Relaxed surfaces of PtAu8Mg9Sn9 (I-4m2)

Miller indices refer to the conventional cell with roughly a = 13.6 Å, c = 6.4 Å. A slab's termination, or an adsorbate's site, needn't be the most stable one. Unless it was free, the lattice is the bulk crystal's, which may come from another functional.

A (100) slab (16 Au, 18 Mg, 2 Pt and 18 Sn atoms), relaxed in RPBE:
54
Lattice="6.5562 0 0 0 13.9141 0 0 0 25.9311" pbc="T T F"
Sn 1.725 2.32 6.941
Sn 1.725 11.594 6.941
Sn 1.738 6.957 7.118
Au 0.134 0 7.251
Au 0.125 4.629 7.263
Au 0.125 9.285 7.263
Mg 5.094 2.322 7.398
Mg 5.091 6.957 7.436
Mg 5.094 11.592 7.398
Au 3.183 2.321 9.433
Pt 3.215 6.957 9.442
Au 3.183 11.593 9.433
Mg 1.615 0 9.535
Sn 4.859 0 9.49
Mg 1.64 4.666 9.539
Sn 4.814 4.684 9.501
Mg 1.64 9.248 9.539
Sn 4.814 9.23 9.501
Sn 1.624 6.957 11.723
Au 6.471 0 11.826
Sn 1.574 2.322 11.804
Mg 4.836 2.316 11.803
Au 6.476 4.642 11.805
Mg 4.827 6.957 11.766
Au 6.476 9.273 11.805
Sn 1.574 11.592 11.804
Mg 4.836 11.598 11.803
Au 3.198 2.316 14.126
Mg 1.558 4.641 14.128
Sn 4.852 4.635 14.127
Au 3.193 6.957 14.105
Mg 1.558 9.273 14.128
Sn 4.852 9.279 14.127
Au 3.198 11.599 14.126
Mg 1.549 0 14.165
Sn 4.902 0 14.208
Sn 1.536 2.273 16.43
Mg 4.918 2.291 16.392
Sn 1.581 6.957 16.441
Mg 4.893 6.957 16.396
Sn 1.536 11.641 16.43
Mg 4.918 11.624 16.392
Pt 6.493 0 16.489
Au 6.461 4.636 16.498
Au 6.461 9.278 16.498
Mg 1.813 0 18.495
Mg 1.816 4.635 18.533
Mg 1.816 9.28 18.533
Au 3.403 2.328 18.668
Au 3.412 6.957 18.68
Au 3.403 11.586 18.668
Sn 5.016 0 18.813
Sn 5.003 4.637 18.99
Sn 5.003 9.277 18.99

A (100) slab with H added as an adsorbate (16 Au, 1 H, 18 Mg, 2 Pt and 18 Sn atoms), relaxed in RPBE with the first 36 atoms held:
55
Lattice="6.5562 0 0 0 13.9141 0 0 0 25.9311" pbc="T T F"
Sn 1.725 2.32 5.691
Sn 1.725 11.594 5.691
Sn 1.738 6.957 5.868
Au 0.134 0 6.001
Au 0.125 4.629 6.013
Au 0.125 9.285 6.013
Mg 5.094 2.322 6.148
Mg 5.094 11.592 6.148
Mg 5.091 6.957 6.186
Sn 4.859 0 8.24
Au 3.183 2.321 8.183
Pt 3.215 6.957 8.192
Au 3.183 11.593 8.183
Mg 1.615 0 8.285
Mg 1.64 4.666 8.289
Sn 4.814 4.684 8.251
Mg 1.64 9.248 8.289
Sn 4.814 9.23 8.251
Sn 1.624 6.957 10.473
Mg 4.827 6.957 10.516
Au 6.471 0 10.576
Sn 1.574 2.322 10.554
Mg 4.836 2.316 10.553
Au 6.476 4.642 10.555
Au 6.476 9.273 10.555
Sn 1.574 11.592 10.554
Mg 4.836 11.598 10.553
Mg 1.549 0 12.915
Au 3.198 2.316 12.876
Mg 1.558 4.641 12.878
Sn 4.852 4.635 12.877
Au 3.193 6.957 12.855
Mg 1.558 9.273 12.878
Sn 4.852 9.279 12.877
Au 3.198 11.599 12.876
Sn 4.902 0 12.958
Mg 4.897 6.983 15.149
Sn 1.533 2.29 15.199
Mg 4.918 2.27 15.15
Au 6.457 4.634 15.175
Sn 1.579 6.934 15.21
Au 6.464 9.283 15.242
Sn 1.544 11.649 15.183
Mg 4.912 11.623 15.159
Pt 6.483 13.911 15.237
Mg 1.79 0.003 17.261
Mg 1.794 9.288 17.299
Au 3.351 2.32 17.417
Au 3.364 6.978 17.43
Au 3.398 11.592 17.436
Mg 1.621 4.639 17.451
Sn 4.981 0.013 17.562
Sn 4.904 4.641 17.583
Sn 4.972 9.271 17.73
H 6.483 4.645 18.664

A (100) slab with H added as an adsorbate (16 Au, 1 H, 18 Mg, 2 Pt and 18 Sn atoms), relaxed in RPBE with the first 36 atoms held:
55
Lattice="6.5562 0 0 0 13.9141 0 0 0 25.9311" pbc="T T F"
Sn 1.725 2.32 5.691
Sn 1.725 11.594 5.691
Sn 1.738 6.957 5.868
Au 0.134 0 6.001
Au 0.125 4.629 6.013
Au 0.125 9.285 6.013
Mg 5.094 2.322 6.148
Mg 5.094 11.592 6.148
Mg 5.091 6.957 6.186
Sn 4.859 0 8.24
Au 3.183 2.321 8.183
Pt 3.215 6.957 8.192
Au 3.183 11.593 8.183
Mg 1.615 0 8.285
Mg 1.64 4.666 8.289
Sn 4.814 4.684 8.251
Mg 1.64 9.248 8.289
Sn 4.814 9.23 8.251
Sn 1.624 6.957 10.473
Mg 4.827 6.957 10.516
Au 6.471 0 10.576
Sn 1.574 2.322 10.554
Mg 4.836 2.316 10.553
Au 6.476 4.642 10.555
Au 6.476 9.273 10.555
Sn 1.574 11.592 10.554
Mg 4.836 11.598 10.553
Mg 1.549 0 12.915
Au 3.198 2.316 12.876
Mg 1.558 4.641 12.878
Sn 4.852 4.635 12.877
Au 3.193 6.957 12.855
Mg 1.558 9.273 12.878
Sn 4.852 9.279 12.877
Au 3.198 11.599 12.876
Sn 4.902 0 12.958
Sn 1.511 2.259 15.148
Mg 4.893 6.954 15.146
Mg 4.918 11.619 15.136
Pt 6.488 0.013 15.228
Au 6.447 4.616 15.231
Sn 1.577 6.949 15.172
Au 6.46 9.279 15.233
Sn 1.541 11.67 15.191
Mg 4.811 2.292 15.282
Mg 1.745 4.63 17.305
Mg 1.829 9.278 17.254
Mg 1.696 0.028 17.38
Au 3.402 6.931 17.411
Au 3.381 11.618 17.402
Sn 4.97 0 17.503
Au 3.239 2.345 17.64
Sn 4.919 4.543 17.684
Sn 4.948 9.289 17.703
H 2.007 1.575 18.627

A (100) slab with H added as an adsorbate (16 Au, 1 H, 18 Mg, 2 Pt and 18 Sn atoms), relaxed in RPBE with the first 36 atoms held:
55
Lattice="6.5562 0 0 0 13.9141 0 0 0 25.9311" pbc="T T F"
Sn 1.725 2.32 5.691
Sn 1.725 11.594 5.691
Sn 1.738 6.957 5.868
Au 0.134 0 6.001
Au 0.125 4.629 6.013
Au 0.125 9.285 6.013
Mg 5.094 2.322 6.148
Mg 5.094 11.592 6.148
Mg 5.091 6.957 6.186
Sn 4.859 0 8.24
Au 3.183 2.321 8.183
Pt 3.215 6.957 8.192
Au 3.183 11.593 8.183
Mg 1.615 0 8.285
Mg 1.64 4.666 8.289
Sn 4.814 4.684 8.251
Mg 1.64 9.248 8.289
Sn 4.814 9.23 8.251
Sn 1.624 6.957 10.473
Mg 4.827 6.957 10.516
Au 6.471 0 10.576
Sn 1.574 2.322 10.554
Mg 4.836 2.316 10.553
Au 6.476 4.642 10.555
Au 6.476 9.273 10.555
Sn 1.574 11.592 10.554
Mg 4.836 11.598 10.553
Mg 1.549 0 12.915
Au 3.198 2.316 12.876
Mg 1.558 4.641 12.878
Sn 4.852 4.635 12.877
Au 3.193 6.957 12.855
Mg 1.558 9.273 12.878
Sn 4.852 9.279 12.877
Au 3.198 11.599 12.876
Sn 4.902 0 12.958
Sn 1.546 2.253 15.189
Mg 4.896 2.324 15.186
Sn 1.583 6.957 15.19
Mg 4.894 6.957 15.155
Mg 4.897 11.6 15.188
Sn 1.544 11.665 15.188
Au 6.457 4.629 15.251
Au 6.455 9.286 15.251
Pt 6.455 13.91 15.264
H 4.874 0.08 15.852
Mg 1.779 0.002 17.307
Mg 1.838 4.624 17.263
Mg 1.839 9.292 17.259
Au 3.417 6.957 17.439
Au 3.403 2.306 17.484
Au 3.403 11.612 17.478
Sn 4.987 4.633 17.76
Sn 4.985 9.282 17.759
Sn 4.993 13.911 18.023

A (100) slab with S added as an adsorbate (16 Au, 18 Mg, 2 Pt, 1 S and 18 Sn atoms), relaxed in RPBE with the first 36 atoms held:
55
Lattice="6.5562 0 0 0 13.9141 0 0 0 25.9311" pbc="T T F"
Sn 1.725 2.32 5.691
Sn 1.725 11.594 5.691
Sn 1.738 6.957 5.868
Au 0.134 0 6.001
Au 0.125 4.629 6.013
Au 0.125 9.285 6.013
Mg 5.094 2.322 6.148
Mg 5.094 11.592 6.148
Mg 5.091 6.957 6.186
Sn 4.859 0 8.24
Au 3.183 2.321 8.183
Pt 3.215 6.957 8.192
Au 3.183 11.593 8.183
Mg 1.615 0 8.285
Mg 1.64 4.666 8.289
Sn 4.814 4.684 8.251
Mg 1.64 9.248 8.289
Sn 4.814 9.23 8.251
Sn 1.624 6.957 10.473
Mg 4.827 6.957 10.516
Au 6.471 0 10.576
Sn 1.574 2.322 10.554
Mg 4.836 2.316 10.553
Au 6.476 4.642 10.555
Au 6.476 9.273 10.555
Sn 1.574 11.592 10.554
Mg 4.836 11.598 10.553
Mg 1.549 0 12.915
Au 3.198 2.316 12.876
Mg 1.558 4.641 12.878
Sn 4.852 4.635 12.877
Au 3.193 6.957 12.855
Mg 1.558 9.273 12.878
Sn 4.852 9.279 12.877
Au 3.198 11.599 12.876
Sn 4.902 0 12.958
Mg 4.933 2.28 15.122
Mg 4.914 6.97 15.121
Pt 6.483 0 15.237
Sn 1.526 2.296 15.181
Au 6.475 4.634 15.224
Sn 1.574 6.928 15.199
Au 6.462 9.279 15.242
Sn 1.54 11.648 15.169
Mg 4.915 11.623 15.152
Mg 1.792 13.911 17.249
Mg 1.794 9.296 17.286
Au 3.367 2.296 17.357
Au 3.386 7.007 17.377
Au 3.399 11.592 17.423
Sn 4.987 0.004 17.567
Mg 1.669 4.643 17.596
Sn 4.911 4.641 17.64
Sn 4.977 9.284 17.736
S 0.066 4.618 19.369

A (100) slab with S added as an adsorbate (16 Au, 18 Mg, 2 Pt, 1 S and 18 Sn atoms), relaxed in RPBE with the first 36 atoms held:
55
Lattice="6.5562 0 0 0 13.9141 0 0 0 25.9311" pbc="T T F"
Sn 1.725 2.32 5.691
Sn 1.725 11.594 5.691
Sn 1.738 6.957 5.868
Au 0.134 0 6.001
Au 0.125 4.629 6.013
Au 0.125 9.285 6.013
Mg 5.094 2.322 6.148
Mg 5.094 11.592 6.148
Mg 5.091 6.957 6.186
Sn 4.859 0 8.24
Au 3.183 2.321 8.183
Pt 3.215 6.957 8.192
Au 3.183 11.593 8.183
Mg 1.615 0 8.285
Mg 1.64 4.666 8.289
Sn 4.814 4.684 8.251
Mg 1.64 9.248 8.289
Sn 4.814 9.23 8.251
Sn 1.624 6.957 10.473
Mg 4.827 6.957 10.516
Au 6.471 0 10.576
Sn 1.574 2.322 10.554
Mg 4.836 2.316 10.553
Au 6.476 4.642 10.555
Au 6.476 9.273 10.555
Sn 1.574 11.592 10.554
Mg 4.836 11.598 10.553
Mg 1.549 0 12.915
Au 3.198 2.316 12.876
Mg 1.558 4.641 12.878
Sn 4.852 4.635 12.877
Au 3.193 6.957 12.855
Mg 1.558 9.273 12.878
Sn 4.852 9.279 12.877
Au 3.198 11.599 12.876
Sn 4.902 0 12.958
Mg 4.918 6.93 15.071
Mg 4.92 11.637 15.132
Pt 6.503 0.019 15.218
Sn 1.554 2.303 15.213
Mg 4.895 2.28 15.178
Sn 1.557 6.98 15.179
Au 6.432 9.283 15.226
Sn 1.525 11.632 15.162
Au 6.468 4.618 15.304
Mg 1.814 13.855 17.208
Au 3.374 7.285 17.274
Mg 1.825 4.82 17.418
Mg 1.626 9.395 17.407
Au 3.391 11.551 17.394
Au 3.34 2.186 17.485
Sn 5.009 13.867 17.534
Sn 5.113 9.396 17.856
Sn 5.393 5.485 17.998
S 3.474 4.11 19.07
